Relaxed structures: Fm-3m Xe(100) on P42/mnm SnO2(100)

5 cells of Xe(100) on 6 of SnO2(100), with [031] along [010]; the film is strained by −0.7% and −1.8% in the plane and +2.1% along its normal. The learned potential PET-MAD placed the film on the substrate, for up to three pairs of terminations. DFT then relaxed up to 6 Å on each side of the interface, with the rest of the substrate held and the rest of the film rigid, and the same atoms of each slab alone.

The interface (O96Sn48Xe30), relaxed in r2SCAN+rVV10:
174
Lattice="0 9.5039 0 -9.6145 0 0 0 0 51.2" pbc="T T F"
O -6.41 1.725 6.734
O -3.206 1.725 6.734
O -0.001 1.725 6.734
O -6.41 6.477 6.734
O -3.206 6.477 6.734
O -0.001 6.477 6.734
Sn -8.013 2.321 7.768
Sn -4.808 2.321 7.768
Sn -1.603 2.321 7.768
Sn -8.013 7.073 7.768
Sn -4.808 7.073 7.768
Sn -1.603 7.073 7.768
O -6.41 3.425 8.627
O -3.205 3.425 8.627
O 0 3.425 8.627
O -6.41 8.177 8.627
O -3.205 8.177 8.627
O 0 8.177 8.627
O -8.013 0.973 9.285
O -4.809 0.973 9.285
O -1.604 0.973 9.285
O -8.013 5.725 9.285
O -4.809 5.725 9.285
O -1.604 5.725 9.285
Sn -6.411 0.005 10.17
Sn -3.206 0.005 10.17
Sn -0.001 0.005 10.17
Sn -6.411 4.757 10.17
Sn -3.206 4.757 10.17
Sn -0.001 4.757 10.17
O -8.013 3.822 11.077
O -4.809 3.822 11.077
O -1.604 3.822 11.077
O -8.013 8.574 11.077
O -4.809 8.574 11.077
O -1.604 8.574 11.077
O -6.41 1.451 11.629
O -3.205 1.451 11.629
O 0 1.451 11.629
O -6.41 6.203 11.629
O -3.205 6.203 11.629
O 0 6.203 11.629
Sn -8.012 2.376 12.541
Sn -4.807 2.376 12.541
Sn -1.602 2.376 12.541
Sn -8.012 7.128 12.541
Sn -4.807 7.128 12.541
Sn -1.602 7.128 12.541
O -6.41 3.3 13.465
O -3.205 3.3 13.465
O 0 3.3 13.465
O -6.41 8.052 13.465
O -3.205 8.052 13.465
O 0 8.052 13.465
O -8.012 0.923 13.994
O -4.807 0.923 13.994
O -1.602 0.923 13.994
O -8.012 5.676 13.994
O -4.807 5.676 13.994
O -1.602 5.676 13.994
Sn -6.41 0 14.918
Sn -3.205 0 14.918
Sn 0 0 14.918
Sn -6.41 4.752 14.918
Sn -3.205 4.752 14.918
Sn 0 4.752 14.918
O -8.012 3.828 15.841
O -4.807 3.828 15.841
O -1.602 3.828 15.841
O -8.012 8.58 15.841
O -4.807 8.58 15.841
O -1.602 8.58 15.841
O -6.41 1.452 16.37
O -3.205 1.452 16.37
O 0 1.452 16.37
O -6.41 6.204 16.37
O -3.205 6.204 16.37
O 0 6.204 16.37
Sn -8.012 2.376 17.294
Sn -4.807 2.376 17.294
Sn -1.602 2.376 17.294
Sn -8.012 7.128 17.294
Sn -4.807 7.128 17.294
Sn -1.602 7.128 17.294
O -6.41 3.3 18.217
O -3.205 3.3 18.217
O 0 3.3 18.217
O -6.41 8.052 18.217
O -3.205 8.052 18.217
O 0 8.052 18.217
O -8.012 0.923 18.746
O -4.807 0.923 18.746
O -1.602 0.923 18.746
O -8.012 5.676 18.746
O -4.807 5.676 18.746
O -1.602 5.676 18.746
Sn -6.41 0 19.669
Sn -3.205 0 19.669
Sn 0 0 19.669
Sn -6.41 4.752 19.669
Sn -3.205 4.752 19.669
Sn 0 4.752 19.669
O -8.013 3.824 20.58
O -4.807 3.823 20.581
O -1.602 3.824 20.582
O -8.012 8.576 20.579
O -4.807 8.576 20.581
O -1.602 8.576 20.581
O -6.409 1.443 21.133
O -3.203 1.442 21.137
O -0.001 1.443 21.134
O -6.407 6.194 21.135
O -3.206 6.195 21.134
O 0 6.195 21.133
Sn -8.013 2.381 22.038
Sn -4.806 2.381 22.04
Sn -1.601 2.383 22.042
Sn -8.011 7.134 22.036
Sn -4.806 7.134 22.041
Sn -1.602 7.133 22.039
O -6.411 3.355 22.912
O -3.203 3.355 22.923
O 0 3.356 22.925
O -9.612 8.106 22.919
O -6.41 8.106 22.923
O -3.203 8.11 22.915
O -8.009 1.054 23.584
O -4.804 1.058 23.591
O -1.598 1.063 23.597
O -8.013 5.812 23.585
O -4.806 5.812 23.596
O -1.606 5.808 23.586
Sn -6.413 4.691 24.427
Sn -3.208 4.691 24.443
Sn -0.006 4.703 24.438
Sn -9.608 9.444 24.434
Sn -6.403 9.447 24.436
Sn -3.197 9.445 24.435
O -4.818 4.048 25.443
O -1.595 8.805 25.445
O -8.016 4.08 25.452
O -1.605 4.094 25.478
O -8.005 8.847 25.474
O -4.798 8.821 25.454
Xe -2.237 1.651 28.071
Xe -0.106 7.074 28.089
Xe -3.976 5.542 28.467
Xe -6.04 9.194 28.636
Xe -7.815 3.41 28.712
Xe -1.164 4.436 31.607
Xe -6.934 6.365 31.648
Xe -3.013 8.27 31.596
Xe -8.86 0.638 31.675
Xe -4.944 2.556 31.654
Xe -2.088 1.607 34.751
Xe -7.856 3.508 34.751
Xe -4.011 5.409 34.751
Xe -0.165 7.31 34.751
Xe -5.934 9.21 34.751
Xe -8.818 0.657 37.874
Xe -4.972 2.558 37.874
Xe -1.126 4.459 37.874
Xe -6.895 6.359 37.874
Xe -3.049 8.26 37.874
Xe -2.099 1.601 41.088
Xe -7.867 3.502 41.088
Xe -4.022 5.403 41.088
Xe -0.176 7.304 41.088
Xe -5.944 9.204 41.088
Xe -8.825 0.657 44.31
Xe -4.98 2.558 44.31
Xe -1.134 4.459 44.31
Xe -6.902 6.36 44.31
Xe -3.057 8.261 44.31

The strained slab of Fm-3m Xe(100) alone (Xe30), relaxed in r2SCAN+rVV10:
30
Lattice="0 9.5039 0 -9.6145 0 0 0 0 30.24" pbc="T T F"
Xe -2.095 1.608 7.138
Xe -4.012 5.409 7.143
Xe -0.171 7.312 7.126
Xe -5.938 9.208 7.129
Xe -7.863 3.513 7.157
Xe -8.823 0.661 10.355
Xe -4.976 2.564 10.362
Xe -1.131 4.467 10.363
Xe -6.901 6.364 10.355
Xe -3.054 8.266 10.359
Xe -2.086 1.619 13.555
Xe -7.855 3.519 13.555
Xe -4.009 5.42 13.555
Xe -0.163 7.321 13.555
Xe -5.932 9.222 13.555
Xe -8.816 0.668 16.679
Xe -4.97 2.569 16.679
Xe -1.124 4.47 16.679
Xe -6.893 6.37 16.679
Xe -3.047 8.271 16.679
Xe -2.097 1.613 19.893
Xe -7.865 3.513 19.893
Xe -4.02 5.414 19.893
Xe -0.174 7.315 19.893
Xe -5.943 9.216 19.893
Xe -8.823 0.669 23.114
Xe -4.978 2.569 23.114
Xe -1.132 4.47 23.114
Xe -6.901 6.371 23.114
Xe -3.055 8.272 23.114
